Relaxed structures: amorphous Co40Fe40Cr10Ta10

A learned potential made each cell by melting and quenching, and DFT then relaxed it at 0 K.

A cell of the glass, with its volume free (40 Co, 10 Cr, 40 Fe and 10 Ta atoms), relaxed in r2SCAN:
100
Lattice="10.7056 0 0 0 10.7056 0 0 0 10.7056" pbc="T T T"
Ta 1.771 9.128 0.016
Co 10.422 2.518 0.096
Fe 4.38 5.658 0.094
Co 10.625 5.149 0.239
Co 9.886 10.297 0.399
Fe 8.182 1.759 0.681
Cr 6.673 3.892 0.808
Fe 8.293 5.983 0.852
Fe 8.172 8.515 0.946
Fe 1.193 1.002 1.13
Cr 5.509 1.42 1.108
Co 3.896 7.766 1.088
Cr 3.047 2.596 1.474
Fe 2.207 5.256 1.506
Fe 10.594 7.694 1.515
Co 9.011 3.736 1.582
Co 5.757 9.248 1.57
Co 7.657 0 1.979
Fe 4.758 4.203 1.952
Fe 5.989 6.727 2.142
Cr 3.45 10.288 2.083
Fe 0.766 3.41 2.204
Co 0.824 9.859 2.432
Co 10.195 5.586 2.49
Fe 2.136 7.808 2.592
Ta 9.834 1.362 2.717
Co 8.506 7.21 2.914
Co 9.317 9.474 2.944
Co 7.502 4.974 3.018
Co 3.839 6.158 3.029
Fe 7.276 2.395 3.189
Cr 5.753 0.214 3.387
Co 2.046 1.246 3.434
Fe 4.475 2.209 3.415
Fe 6.949 8.779 3.466
Co 2.811 3.897 3.659
Co 9.505 3.708 3.876
Fe 1.213 5.57 3.985
Co 0.151 7.963 3.992
Fe 4.441 8.391 3.965
Fe 5.483 4.325 4.167
Co 2.092 9.645 4.335
Fe 7.952 0.013 4.551
Fe 3.958 0.318 4.717
Fe 9.223 5.918 4.652
Fe 10.658 10.657 4.741
Ta 0.875 2.747 4.911
Ta 6.573 6.737 5.006
Co 2.295 7.457 5.119
Fe 8.897 8.348 5.248
Fe 7.61 4.093 5.253
Cr 3.837 5.626 5.337
Fe 6.2 1.936 5.486
Co 5.953 9.634 5.677
Ta 9.001 1.822 5.775
Ta 3.677 2.909 5.887
Co 0.143 6.684 6.058
Co 2.145 0.775 6.179
Fe 10.004 4.308 6.244
Fe 1.838 5.035 6.261
Co 0.751 9.189 6.309
Cr 3.414 9.301 6.393
Co 5.767 4.738 6.608
Fe 4.562 7.354 6.615
Co 9.054 10.058 6.868
Cr 4.537 0.636 6.994
Fe 8.307 5.894 7.009
Co 0.171 0.869 7.122
Fe 7.29 8.262 7.144
Co 1.447 3.077 7.407
Fe 6.982 0.38 7.466
Cr 7.757 3.341 7.568
Fe 9.762 7.829 7.654
Co 5.357 2.784 7.807
Ta 1.879 7.544 7.864
Co 5.965 6.663 8.18
Ta 3.549 4.949 8.302
Fe 5.358 9.223 8.305
Co 3.131 2.066 8.424
Fe 10.128 3.064 8.359
Ta 0.293 5.396 8.473
Fe 2.763 10.194 8.491
Co 0.177 9.674 8.67
Ta 9.016 0.963 9.009
Fe 8.383 9.102 9.148
Co 5.084 0.829 9.22
Fe 6.372 4.701 9.165
Fe 1.01 1.103 9.34
Co 8.382 6.52 9.274
Co 3.894 7.561 9.259
Fe 6.787 2.281 9.589
Co 8.653 4.071 9.884
Co 10.349 7.648 9.964
Co 4.493 3.282 10.114
Co 1.806 3.676 10.105
Co 1.939 6.534 10.304
Fe 6.874 10.437 10.32
Cr 6.256 7.6 10.365
Fe 3.167 0.991 10.484
Co 4.402 9.658 10.461

A cell of the glass, with its volume free (40 Co, 10 Cr, 40 Fe and 10 Ta atoms), relaxed in r2SCAN:
100
Lattice="10.696 0 0 0 10.696 0 0 0 10.696" pbc="T T T"
Fe 1.377 2.892 0.134
Fe 10.051 8.606 0.065
Fe 8.135 10.481 0.052
Fe 3.688 3.367 0.226
Ta 6.078 3.666 0.516
Fe 0.022 5.164 0.535
Fe 4.773 6.02 0.484
Fe 9.541 1.871 0.589
Co 3.31 7.713 0.641
Co 7.584 8.117 0.836
Co 8.542 4.041 0.943
Co 1.107 7.183 1.011
Cr 3.071 0.905 1.211
Co 1.474 9.574 1.345
Fe 2.346 4.956 1.501
Co 6.985 5.897 1.667
Cr 7.199 1.313 1.78
Fe 9.558 7.069 1.853
Co 0.616 1.283 2.003
Fe 3.904 9.399 2.015
Fe 6.408 9.761 2.028
Ta 9.591 10.13 2.195
Cr 0.147 3.682 2.312
Co 4.927 2.304 2.457
Fe 2.626 2.745 2.531
Fe 4.587 4.767 2.542
Co 5.283 7.427 2.523
Co 2.989 6.782 2.803
Co 8.999 2.347 2.906
Co 6.977 3.689 2.873
Fe 0.675 5.861 3.018
Fe 8.853 5.172 3.186
Fe 1.1 8.285 3.243
Ta 7.79 7.861 3.455
Ta 1.837 0.021 3.686
Fe 4.871 0.136 3.654
Co 7.649 10.298 4.049
Co 6.478 5.733 4.102
Fe 2.593 4.483 4.153
Co 3.447 8.588 4.237
Co 6.601 1.653 4.254
Fe 0.821 2.6 4.28
Co 9.996 7.237 4.396
Co 9.865 1.069 4.524
Cr 5.281 3.717 4.625
Fe 3.528 2.061 4.769
Fe 4.284 6.223 4.829
Fe 5.75 8.304 4.944
Fe 9.863 9.499 4.851
Ta 8.262 3.348 5.101
Co 10.519 4.759 5.076
Ta 1.754 6.632 5.318
Fe 8.196 6.15 5.522
Co 3.625 10.506 5.736
Fe 1.348 9.097 5.798
Fe 1.478 1.021 5.964
Fe 5.959 10.469 5.995
Co 8.204 0.771 6.183
Cr 1.939 3.509 6.241
Fe 8.059 8.858 6.407
Co 5.944 2.046 6.489
Co 10.168 2.579 6.621
Co 4.345 3.863 6.747
Co 10.188 6.971 6.669
Cr 3.738 8.326 6.714
Co 10.35 0.132 6.875
Fe 6.66 4.446 6.86
Cr 5.564 6.501 6.9
Co 3.478 1.662 7.193
Co 9.156 4.775 7.246
Fe 3.179 5.758 7.243
Fe 0.756 5.067 7.523
Fe 7.94 2.631 7.724
Co 1.65 7.512 7.729
Fe 8.043 6.721 7.877
Co 6.151 8.592 7.869
Cr 2.059 10.194 7.975
Cr 10.259 8.946 8.15
Co 1.076 1.873 8.228
Co 4.535 10.429 8.214
Ta 6.922 0.256 8.481
Fe 2.728 3.516 8.604
Co 9.379 0.98 8.772
Co 5.362 2.552 8.787
Fe 4.791 4.899 8.965
Co 4.006 7.536 9.027
Fe 7.352 4.531 9.13
Fe 10.493 6.609 9.144
Ta 10.017 3.51 9.307
Fe 8.098 8.666 9.255
Co 3.172 1.385 9.521
Co 6.344 6.73 9.595
Ta 2.244 5.72 9.77
Co 1.563 8.442 9.769
Co 7.62 2.187 10.037
Ta 0.649 0.279 10.199
Fe 3.365 9.833 10.204
Cr 8.62 6.177 10.382
Fe 5.674 9.026 10.39
Co 5.412 0.814 10.686

A cell of the glass, with its volume free (40 Co, 10 Cr, 40 Fe and 10 Ta atoms), relaxed in r2SCAN:
100
Lattice="10.7223 0 0 0 10.7223 0 0 0 10.7223" pbc="T T T"
Fe 0.314 9.08 0.095
Fe 1.871 7.021 0.213
Co 9.965 0.443 0.317
Fe 8.64 8.666 0.31
Fe 6.417 2.071 0.381
Ta 1.514 4.361 0.405
Co 1.431 1.394 0.506
Cr 3.586 2.498 0.629
Co 4.943 8.469 0.562
Fe 8.233 6.254 0.848
Co 10.198 2.777 1.113
Co 5.308 4.259 1.063
Fe 3.958 6.291 1.493
Fe 3.847 10.452 1.569
Ta 6.538 10.322 1.655
Co 8.336 1.382 1.932
Ta 7.806 3.837 1.854
Co 10.227 5.096 2.012
Fe 2.6 8.222 2.08
Co 6.171 6.202 2.211
Ta 10.308 7.614 2.211
Cr 1.161 10.185 2.199
Co 5.242 2.195 2.374
Co 1.722 5.984 2.385
Co 7.542 8.038 2.358
Co 9.227 9.908 2.377
Fe 1.309 3.196 2.551
Fe 3.451 4.099 2.93
Cr -0.001 1.197 2.972
Cr 2.821 1.367 2.952
Co 5.001 8.519 2.984
Fe 8.379 5.793 3.437
Co 9.708 3.336 3.542
Fe 4.997 0.153 3.737
Fe 6.878 1.928 3.947
Co 2.931 9.592 3.927
Ta 5.783 4.544 4.052
Fe 7.211 9.634 4.174
Co 8.84 0.829 4.349
Cr 1.144 4.775 4.347
Ta 3.449 6.78 4.253
Fe 6.363 7.22 4.409
Co 0.757 7.283 4.379
Fe 10.392 9.454 4.435
Co 8.756 7.82 4.561
Co 4.399 2.418 4.663
Fe 1.233 0.408 4.918
Co 1.989 2.599 4.966
Fe 8.054 3.661 5.05
Co 3.395 4.493 5.499
Cr 9.967 5.308 5.507
Fe 3.443 0.537 5.713
Fe 10.327 2.361 5.716
Fe 6.198 0.487 5.799
Fe 1.879 8.709 5.807
Ta 4.829 8.948 5.783
Co 5.086 6.03 6.055
Cr 7.67 5.933 6.16
Cr 8.737 10.106 6.23
Fe 5.873 3.124 6.399
Fe 1.585 6.223 6.392
Co 8.021 1.788 6.455
Fe 10.061 7.801 6.584
Fe 7.268 8.36 6.73
Co 0.262 10.149 6.895
Co 3.502 2.627 7.001
Co 1.188 3.932 6.966
Co 3.369 7.409 7.238
Fe 1.384 1.493 7.282
Co 2.713 10 7.612
Co 4.804 0.798 7.677
Ta 8.876 3.798 7.787
Co 3.8 4.961 7.789
Co 10.331 5.863 7.917
Co 6.961 10.421 7.942
Fe 6.259 4.852 7.989
Co 5.719 7.116 8.024
Fe 9.435 0.949 8.189
Fe 6.949 1.991 8.549
Ta 1.123 8.141 8.464
Fe 4.681 9.208 8.573
Co 9.26 9.222 8.722
Fe 1.711 5.584 8.855
Ta 8.174 6.716 8.877
Co 2.384 3.276 9.015
Co 0.782 0.016 9.168
Fe 2.992 1.019 9.22
Cr 4.883 2.991 9.203
Fe 0.203 2.538 9.361
Co 3.761 7.219 9.525
Co 6.725 8.766 9.718
Fe 7.826 0.172 10.115
Fe 5.269 0.26 10.096
Fe 7.133 4.313 10.067
Co 8.627 2.398 10.221
Co 3.763 5.012 10.227
Fe 9.603 4.565 10.269
Fe 10.352 6.778 10.275
Fe 5.901 6.441 10.417
Cr 2.746 9.522 10.399

A cell of the glass, with its volume free (40 Co, 10 Cr, 40 Fe and 10 Ta atoms), relaxed in r2SCAN:
100
Lattice="10.7294 0 0 0 10.7294 0 0 0 10.7294" pbc="T T T"
Fe 8.489 10.252 0.002
Fe 1.924 4.003 0.088
Co 3.775 8.504 0.353
Co 7.784 7.999 0.532
Co 3.241 2.041 0.564
Co 4.466 4.452 0.733
Fe 0.091 10.484 0.658
Fe 6.756 4.162 0.859
Co 7.474 1.754 1.128
Cr 9.11 3.829 1.108
Co 2.344 10.477 1.093
Fe 9.439 6.57 1.281
Ta 1.494 7.899 1.305
Co 0.687 2.227 1.566
Co 4.937 0.244 1.687
Cr 5.625 8.404 1.864
Co 9.673 8.943 1.923
Co 3.826 6.636 1.998
Fe 7.372 10.016 1.967
Ta 0.665 4.985 2.123
Fe 6.64 6.169 2.118
Co 9.413 0.854 2.286
Co 2.925 3.804 2.295
Fe 5.093 2.573 2.353
Co 3.501 9.295 2.776
Ta 2.628 1.249 3.008
Fe 0.811 9.889 2.993
Co 7.377 3.602 3.176
Fe 6.87 1.208 3.345
Co 5.102 4.793 3.256
Co 8.893 5.389 3.251
Fe 9.881 3.02 3.387
Co 10.66 7.135 3.429
Cr 7.997 7.862 3.363
Fe 6.012 9.71 3.937
Co 1.374 3.212 4.015
Co 2.024 8.001 4.023
Ta 2.597 5.678 4.073
Fe 8.669 10.257 4.096
Co 4.652 0.756 4.238
Ta 4.749 7.565 4.387
Co 0.344 0.841 4.542
Fe 3.816 3.209 4.552
Co 8.567 1.755 4.745
Fe 0.011 4.939 4.773
Ta 6.847 5.804 4.863
Cr 10.486 8.951 5.146
Co 6.091 2.918 5.165
Ta 2.603 10.007 5.249
Fe 8.542 4.107 5.366
Fe 9.309 6.672 5.484
Co 4.487 5.292 5.732
Cr 7.487 8.493 5.719
Fe 2.296 1.852 5.838
Fe 6.743 0.437 5.946
Fe 10.598 2.605 5.987
Fe 1.972 4.41 6.182
Co 0.882 6.744 6.204
Co 4.427 1.068 6.41
Fe 5.103 9.268 6.411
Cr 9.267 0.018 6.638
Fe 3.133 7.437 6.566
Cr 8.091 2.452 6.982
Co 3.98 3.449 7.02
Fe 6.45 4.475 7.028
Co 5.778 7.053 7.069
Fe 10.067 4.572 7.307
Fe 1.055 0.627 7.429
Co 7.978 6.194 7.447
Co 9.38 8.227 7.384
Fe 0.881 8.921 7.36
Co 3.095 9.857 7.697
Fe 5.883 2.321 7.861
Fe 1.448 2.962 8.009
Co 4.099 5.792 8.083
Fe 5.439 0.022 8.317
Co 9.936 2.051 8.312
Co 3.329 1.495 8.435
Fe 1.775 5.246 8.43
Co 10.471 6.561 8.386
Ta 7.315 8.899 8.457
Fe 4.474 8.316 8.773
Co 7.635 0.843 8.925
Co 2.067 7.553 8.876
Cr 10.026 10.376 8.881
Fe 3.641 3.645 9.31
Fe 5.903 4.565 9.28
Fe 7.974 3.285 9.418
Fe 1.651 9.684 9.638
Fe 10.476 3.92 9.755
Fe 8.533 5.908 9.803
Cr 1.245 1.489 9.962
Fe 10.122 8.193 10.117
Cr 3.845 10.646 10.067
Ta 5.573 1.995 10.372
Fe 3.171 6.156 10.429
Ta 5.803 6.809 10.366
Co 0.601 6.062 10.509
Co 6.087 9.776 10.514
Co 9.526 1.661 10.578
